Relaxed surfaces of TaCu3Te4 (P-43m)

Miller indices refer to the conventional cell with roughly a = 5.9 Å. A slab's termination, or an adsorbate's site, needn't be the most stable one. Unless it was free, the lattice is the bulk crystal's, which may come from another functional.

A (211) slab (15 Cu, 5 Ta and 20 Te atoms), relaxed in r2SCAN+rVV10 with the first 16 atoms held:
40
Lattice="8.3454 0 0 0 10.221 0 0 0 25.8754" pbc="T T F"
Cu 4.173 1.704 11.108
Ta 0 6.814 11.108
Te 0 9.464 11.108
Te 4.173 9.338 11.198
Te 2.009 2.524 12.268
Te 6.337 2.524 12.268
Cu 2.086 5.111 12.313
Cu 6.259 5.111 12.313
Ta 4.173 3.407 13.518
Te 4.173 6.057 13.518
Cu 0 8.518 13.518
Te 0 5.931 13.607
Cu 2.086 1.704 14.722
Cu 6.259 1.704 14.722
Te 2.164 9.338 14.677
Te 6.181 9.338 14.677
Te 2.038 9.31 7.434
Te 6.308 9.31 7.434
Te 0 2.937 7.611
Cu 2.014 1.547 7.94
Cu 6.332 1.547 7.94
Te 4.173 2.663 8.699
Ta 4.173 10.193 8.678
Cu 0 4.905 9.086
Te 2.168 5.919 9.858
Te 6.177 5.919 9.858
Cu 2.077 8.524 9.894
Cu 6.268 8.524 9.894
Te 0 2.697 15.879
Cu 4.173 5.14 15.935
Ta 0 10.201 15.912
Te 4.173 2.534 16.03
Cu 2.114 8.531 17.135
Cu 6.231 8.531 17.135
Te 2.016 5.921 17.182
Te 6.33 5.921 17.182
Cu 0 1.509 18.042
Ta 4.173 6.87 18.246
Te 4.173 9.454 18.437
Te 0 9.293 18.471

A (311) slab (18 Cu, 6 Ta and 24 Te atoms), relaxed in r2SCAN+rVV10 with the first 23 atoms held:
48
Lattice="8.3454 0 0 4.1727 13.8393 0 0 0 26.07" pbc="T T F"
Te 2.164 4.38 11.009
Te 6.181 4.38 11.009
Te 8.345 11.276 11.141
Te 4.173 11.417 11.075
Cu 4.173 0 11.503
Cu 2.086 6.92 11.503
Cu 6.259 6.92 11.503
Ta 8.345 5.032 12.393
Te 2.009 0.606 12.788
Te 6.337 0.606 12.788
Te 4.173 7.502 12.92
Te 8.345 7.642 12.854
Cu 2.086 3.145 13.282
Cu 6.259 3.145 13.282
Cu 4.173 10.065 13.282
Ta 4.173 1.258 14.172
Te 4.173 3.868 14.633
Te 6.337 10.671 14.567
Te 10.354 10.671 14.567
Te 8.345 3.728 14.699
Cu 8.345 6.291 15.061
Cu 6.259 13.21 15.061
Cu 10.432 13.21 15.061
Te 6.217 11.91 7.449
Te 10.474 11.91 7.449
Te 8.345 1.83 8.26
Cu 2.022 0.413 8.352
Cu 6.324 0.413 8.352
Ta 8.345 12.576 8.827
Te 6.286 8.129 9.211
Te 10.405 8.129 9.211
Te 4.173 1.387 9.308
Cu 6.26 10.666 9.723
Cu 10.431 10.666 9.723
Cu 8.345 3.481 10.081
Ta 4.173 8.796 10.591
Ta 4.173 11.294 15.938
Te 8.345 0.142 16.403
Te 2.161 6.851 16.431
Te 6.185 6.851 16.431
Te 8.345 13.712 16.531
Cu 4.173 2.34 16.569
Cu 6.294 9.433 16.84
Cu 10.397 9.433 16.84
Ta 8.345 7.597 17.637
Te 4.173 9.928 18.281
Te 8.345 10.105 18.306
Cu 4.173 12.398 18.304

A (221) slab (18 Cu, 6 Ta and 24 Te atoms), relaxed in r2SCAN+rVV10 with the first 21 atoms held:
48
Lattice="8.3454 0 0 4.1727 12.5181 0 0 0 27.2854" pbc="T T F"
Ta 4.173 4.173 11.384
Cu 6.259 10.432 11.384
Cu 10.432 10.432 11.384
Te 4.173 11.9 11.821
Te 8.345 11.849 11.967
Cu 4.173 6.955 12.368
Te 6.337 8.294 12.841
Te 10.354 8.294 12.841
Cu 2.086 3.477 13.351
Cu 6.259 3.477 13.351
Ta 4.173 9.736 13.351
Te 8.345 4.946 13.788
Te 4.173 4.894 13.934
Cu 0 0 14.335
Te 2.164 1.339 14.808
Te 6.181 1.339 14.808
Ta 8.345 2.782 15.318
Cu 6.259 9.041 15.318
Cu 10.432 9.041 15.318
Te 8.345 10.509 15.755
Te 4.173 10.458 15.901
Cu 6.575 11.664 7.653
Cu 10.116 11.664 7.653
Te 4.173 0.878 7.841
Te 8.345 5.874 8.589
Cu 8.345 8.337 8.825
Te 6.157 9.576 8.933
Te 10.534 9.576 8.933
Ta 8.345 11.102 9.46
Cu 2.006 5.034 9.801
Cu 6.339 5.034 9.801
Te 4.173 6.346 9.845
Cu 4.173 1.409 10.419
Te 1.984 2.741 10.864
Te 6.362 2.741 10.864
Cu 8.345 5.612 16.279
Te 6.184 6.93 16.816
Te 10.506 6.93 16.816
Cu 2.083 2.076 17.296
Cu 6.262 2.076 17.296
Ta 8.345 8.349 17.321
Te 4.173 3.542 17.76
Te 8.345 3.53 17.851
Cu 8.345 11.137 18.285
Te 6.199 12.507 18.829
Te 10.492 12.507 18.829
Ta 4.173 1.373 19.164
Te 8.345 9.059 19.797
